Relaxed surfaces of Cs2Sn2S3 (I213)

Miller indices refer to the conventional cell with roughly a = 10.2 Å. A slab's termination, or an adsorbate's site, needn't be the most stable one. Unless it was free, the lattice is the bulk crystal's, which may come from another functional.

A (301) slab (32 Cs, 48 S and 32 Sn atoms), relaxed in r2SCAN with the first 38 atoms held:
112
Lattice="17.3667 0 0 -6.3152 19.9703 0 0 0 29.6268" pbc="T T F"
Sn 1.673 5.911 12.462
Sn -1.484 15.896 12.462
S 4.043 6.77 12.855
S 0.885 16.756 12.855
S 13.516 3.94 13.158
S 10.358 13.925 13.158
S 5.43 1.717 13.46
S 2.272 11.702 13.46
Sn 7.862 2.377 13.853
Sn 4.705 12.362 13.853
S 8.972 0.091 14.086
Cs 14.85 7.27 14.089
Sn 6.158 7.549 14.052
S 5.814 10.076 14.086
Cs 11.692 17.255 14.089
Sn 3 17.534 14.052
Cs -0.74 2.684 14.193
Cs -3.897 12.669 14.193
S 0.693 6.045 14.813
S -2.464 16.031 14.813
Cs 3.799 4.119 15.434
Cs 0.641 14.104 15.434
S 11.553 6.399 15.541
Cs 2.616 8.893 15.538
S 8.395 16.384 15.541
Cs -0.542 18.878 15.538
Sn 12.725 4.134 15.575
Sn 9.567 14.119 15.575
Sn 11.146 8.907 15.774
Sn 7.989 18.892 15.774
S 13.516 9.766 16.167
S 10.358 19.751 16.167
S 5.622 6.935 16.469
S 2.464 16.92 16.469
S 14.902 4.713 16.772
S 11.745 14.698 16.772
Sn -0.032 5.372 17.165
Sn -3.189 15.357 17.165
Sn 10.279 10.047 8.463
Sn 12.734 0.647 8.564
Cs -1.449 8.405 8.749
S 12.822 10.206 8.948
Sn 9.121 17.788 9.001
Sn 9.76 2.595 9.217
Cs -2.385 12.76 9.196
Sn 7.193 13.101 9.297
Cs -3.485 17.589 9.321
S 10.366 0.164 9.386
S 12.322 3.043 9.692
S 9.483 12.179 9.778
S 8.391 15.368 9.823
S 0.609 10.978 9.895
S 3.676 0.717 10.085
Cs -0.003 1.225 10.121
S 10.031 8.463 10.434
S 7.716 19.387 10.411
S 13.685 6.826 10.625
Cs 5.174 3.969 10.714
Sn 10.713 14.684 10.689
S 10.889 17.536 10.743
Sn 14.268 4.417 10.779
Cs 3.878 9.786 10.939
Cs 2.259 14.052 10.852
Cs 0.786 19.723 10.924
Sn 12.365 9.05 11.155
S 8.498 2.962 11.449
S 5.629 12.929 11.47
S 2.006 3.414 12.122
Cs 10.572 5.629 12.17
S -1.071 13.448 12.186
Sn 0.037 11.031 12.265
Sn 3.153 1.023 12.443
Cs 11.839 0.987 12.499
Cs 6.779 16.312 12.512
Cs 8.835 10.848 12.767
Cs 5.482 15.261 16.912
Cs 10.378 0.992 17.091
Cs 8.689 5.494 17.097
Sn 1.56 0.522 17.209
Sn -1.62 10.495 17.332
S -2.099 13.128 17.422
S 1.114 3.127 17.528
Cs 7.049 9.998 17.468
S 10.265 8.975 18.179
S 6.93 18.857 18.152
Sn 3.634 11.805 18.565
Cs 13.323 7.203 18.747
Cs 10.092 17.253 18.654
Sn 4.726 6.895 18.843
Cs 12.268 11.743 18.813
Cs 15.519 1.736 18.881
Sn 1.727 17.353 18.933
S -0.055 19.538 18.896
S 3.81 9.209 18.97
S 7.772 2.924 19.181
S 5.914 12.636 19.226
Cs 4.025 2.504 19.514
S -5.053 19.92 19.56
S -1.981 10.143 19.712
S 3.25 19.243 19.764
S 7.101 6.875 19.936
S 4.203 15.995 19.895
S 10.356 5.621 20.225
Cs -2.556 17.884 20.309
Sn 5.526 18.086 20.326
Sn 9.467 7.96 20.415
Cs -0.511 13.324 20.359
Sn 7.578 0.824 20.611
S 2.696 12.436 20.831
Cs 1.133 9.2 20.942
Sn 8.137 4.667 21.041
Sn 4.856 13.814 21.218

A (301) slab (16 Cs, 24 S and 16 Sn atoms), relaxed in r2SCAN with the first 31 atoms held:
56
Lattice="10.4725 0 0 5.2363 16.5585 0 0 0 32.0068" pbc="T T F"
S 13.091 8.582 12.43
Cs 8.018 16.351 12.433
Cs 7.69 0.104 12.537
S 4.918 2.484 13.158
Cs 7.69 4.864 13.778
Cs 2.782 5.175 13.882
S 7.854 12.944 13.885
Sn 10.368 13.379 13.919
Sn 5.341 13.313 14.118
S 5.236 15.831 14.511
S 5.555 7.451 14.813
S 10.473 15.63 15.116
Sn 5.341 1.59 15.509
Sn 10.368 1.524 15.707
S 7.854 1.958 15.742
Cs 13.255 9.728 15.745
Cs 7.69 10.039 15.849
S 4.918 12.419 16.469
Cs 7.69 14.799 17.09
S 2.618 6.321 17.196
Sn 5.132 6.756 17.231
Cs 13.255 15.11 17.193
Sn 10.577 6.69 17.429
S 10.473 9.208 17.823
S 0.319 0.828 18.125
S 5.236 9.006 18.427
Sn 5.341 11.525 18.821
Sn 10.368 11.459 19.019
Cs 8.018 3.104 19.057
S 7.854 11.893 19.054
Cs 2.454 3.415 19.161
S 10.829 4.306 8.486
Cs 7.954 6.015 8.905
Cs 2.355 6.836 9.367
S 7.928 3.104 10.708
Sn 10.495 3.578 10.696
Sn 5.438 3.326 10.8
S 5.194 5.927 11.161
S 10.838 13.997 11.707
S 10.193 6.231 11.761
Sn 5.174 8.138 12.365
Sn 10.704 8.264 12.899
S 10.158 5.926 19.842
Cs 12.876 8.332 20.291
Cs 7.93 8.534 20.433
Sn 10.334 0.116 20.509
S 13.061 16.447 20.503
Sn 5.272 0.05 20.927
S 5.406 3.009 21.43
Sn 5.031 5.338 21.724
S 10.605 2.474 21.755
Sn 10.59 4.957 22.153
S 2.67 5.534 22.399
S 10.294 16.133 23.226
Cs 7.847 1.378 23.596
Cs 2.92 2.117 23.713

A (310) slab (16 Cs, 24 S and 16 Sn atoms), relaxed in r2SCAN with the first 24 atoms held:
56
Lattice="10.4725 0 0 -5.2363 16.5585 0 0 0 30.5585" pbc="T T F"
S -0.319 10.763 12.433
S 0 2.786 12.534
S 2.618 13.348 12.959
Cs 2.782 4.864 13.054
Sn 0.105 13.115 13.327
Cs 7.69 4.76 13.365
Sn 5.132 13.313 13.394
S -4.918 15.731 14.089
Sn -0.105 1.59 14.785
Cs 2.454 10.143 14.813
Sn 5.341 1.788 14.851
Cs -2.454 10.039 15.125
S 7.854 1.555 15.22
S 5.236 12.116 15.644
S 4.918 4.14 15.745
S 0 12.721 15.846
S 7.854 6.724 16.271
Cs 2.782 14.799 16.365
Sn 5.341 6.491 16.639
Sn -0.105 6.69 16.705
Cs -2.782 14.695 16.677
S 0.319 9.107 17.401
Cs 7.69 3.519 18.125
Sn -0.105 11.525 18.097
Cs 7.767 6.858 8.483
Cs 2.727 6.837 8.65
S -0.072 8.915 9.11
S 5.258 9.194 9.202
S 2.46 3.25 9.554
Sn 5.064 3.329 10.041
Cs -2.572 11.207 9.968
Cs 2.458 11.133 10.149
Sn 0.133 3.681 10.21
S 5.468 5.689 10.713
Sn 5.133 8.237 11.456
Sn 0.064 8.319 11.49
Cs 2.45 0.303 11.621
S 2.61 8.126 11.923
Cs 8.013 0.126 11.955
S 5.228 2.114 12.278
Cs 2.6 2.989 18.051
Sn 5.372 11.646 18.21
S 0.141 5.321 18.735
S -2.573 11.893 18.767
S 5.012 13.984 18.956
S 5.245 6.008 19.108
S -2.886 16.409 19.65
Cs -2.294 8.02 19.909
Cs 2.408 7.831 20.089
S 5.298 2.146 20.204
Sn -3.526 14.172 20.565
Sn 4.936 4.413 21.208
Sn -0.026 4.71 21.348
S 2.442 3.669 21.386
Sn 3.417 1.171 21.621
S 0.053 6.862 22.273

A (110) slab (16 Cs, 24 S and 16 Sn atoms), relaxed in r2SCAN with the first 22 atoms held:
56
Lattice="9.0695 0 0 -3.0232 17.1015 0 0 0 31.1904" pbc="T T F"
Cs 4.629 6.279 13.512
Cs -1.417 14.83 13.512
Sn -0.06 6.498 13.596
Sn 2.963 15.049 13.596
Sn 3.204 2.138 13.744
Cs 7.274 2.138 13.744
Cs 1.227 10.688 13.744
Sn 6.227 10.688 13.744
S 7.374 8.421 13.969
S 1.328 16.971 13.969
S 4.351 3.467 15.595
S -1.696 12.018 15.595
S 7.742 2.268 17.221
S 1.696 10.819 17.221
Cs 4.629 0.268 17.446
Sn 5.986 4.105 17.446
Cs -1.417 8.819 17.446
Sn -0.06 12.655 17.446
Sn 9.009 0.085 17.594
Sn 2.963 8.636 17.594
Cs 1.606 4.141 17.679
Cs 4.629 12.692 17.679
S 7.987 1.819 9.671
S 4.483 7.098 9.726
S -1.518 15.434 9.771
Cs 4.701 13.303 9.971
Sn 6.419 3.809 10.14
Cs 1.772 4.547 10.053
Sn -0.231 13.251 10.139
Cs -1.435 8.433 10.314
Cs 1.795 17.031 10.284
Sn 3.141 8.857 10.438
Sn 0.486 0.385 11.079
S -1.746 11.7 11.637
S 4.446 3.093 11.697
S 7.815 5.177 11.822
S 1.678 13.731 11.759
S 1.633 7.592 12.018
S 4.715 15.997 12.105
S 4.382 15.877 18.932
S 4.684 9.223 19.274
S 1.676 0.858 19.41
S 1.292 7.497 19.367
S -1.351 11.972 19.489
S 4.677 3.435 19.553
Sn -0.225 6.112 20.683
Cs 1.638 10.806 20.851
Cs 7.548 1.791 20.974
Sn 2.926 2.27 21.026
Sn 6.024 10.725 21.003
Sn 3.06 14.868 21.089
Cs 4.133 6.389 21.216
S 1.146 4.253 21.376
S 4.495 12.565 21.436
Cs -2.04 15.019 21.427
S 4.014 16.121 22.813
